Relaxed crystal structures

HoIr2B2 (Fddd), relaxed in PBE:
{"group": "Fddd", "origin": 2, "cell": {"a": 5.734, "b": 9.297, "c": 10.984}, "sites": [["Ho", "8a", 0.125, 0.125, 0.125], ["Ir", "16g", 0.125, 0.125, 0.4985], ["B", "16f", 0.125, 0.4444, 0.125]]}

HoOs2B2 (Fddd), relaxed in PBE:
{"group": "Fddd", "origin": 2, "cell": {"a": 6.754, "b": 8.898, "c": 9.726}, "sites": [["Ho", "8a", 0.125, 0.125, 0.125], ["Os", "16g", 0.125, 0.125, 0.4856], ["B", "16f", 0.125, 0.4327, 0.125]]}

Ho2Ir7 (R-3m), relaxed in PBE:
{"group": "R-3m", "cell": {"a": 5.283, "c": 39.368}, "sites": [["Ho", "6c", 0, 0, 0.0491], ["Ho", "6c", 0, 0, 0.1473], ["Ir", "3b", 0, 0, 0.5], ["Ir", "6c", 0, 0, 0.2776], ["Ir", "6c", 0, 0, 0.3893], ["Ir", "9e", 0.5, 0, 0], ["Ir", "18h", 0.5005, 0.4995, 0.1104]]}

Ho2Ir5B2 (R-3m), relaxed in PBE:
{"group": "R-3m", "cell": {"a": 5.443, "c": 31.737}, "sites": [["Ho", "6c", 0, 0, 0.0498], ["Ho", "6c", 0, 0, 0.1517], ["Ir", "3b", 0, 0, 0.5], ["B", "6c", 0, 0, 0.2838], ["B", "6c", 0, 0, 0.3827], ["Ir", "9e", 0.5, 0, 0], ["Ir", "18h", 0.498, 0.502, 0.0965]]}

HoIr2Si2 (I4/mmm), relaxed in PBE:
{"group": "I4/mmm", "cell": {"a": 4.072, "c": 9.947}, "sites": [["Ho", "2a", 0, 0, 0], ["Ir", "4d", 0, 0.5, 0.25], ["Si", "4e", 0, 0, 0.3792]]}

HoIr3B (Pm-3m), relaxed in PBE:
{"group": "Pm-3m", "cell": {"a": 4.213}, "sites": [["Ho", "1a", 0, 0, 0], ["Ir", "3c", 0, 0.5, 0.5], ["B", "1b", 0.5, 0.5, 0.5]]}

HoTaOsIr (F-43m), relaxed in PBE:
{"group": "F-43m", "cell": {"a": 6.571}, "sites": [["Ho", "4a", 0, 0, 0], ["Ta", "4b", 0.5, 0.5, 0.5], ["Os", "4c", 0.25, 0.25, 0.25], ["Ir", "4d", 0.75, 0.75, 0.75]]}

HoTaOs2 (Fm-3m), relaxed in PBE:
{"group": "Fm-3m", "cell": {"a": 6.546}, "sites": [["Ho", "4a", 0, 0, 0], ["Ta", "4b", 0.5, 0.5, 0.5], ["Os", "8c", 0.25, 0.25, 0.25]]}
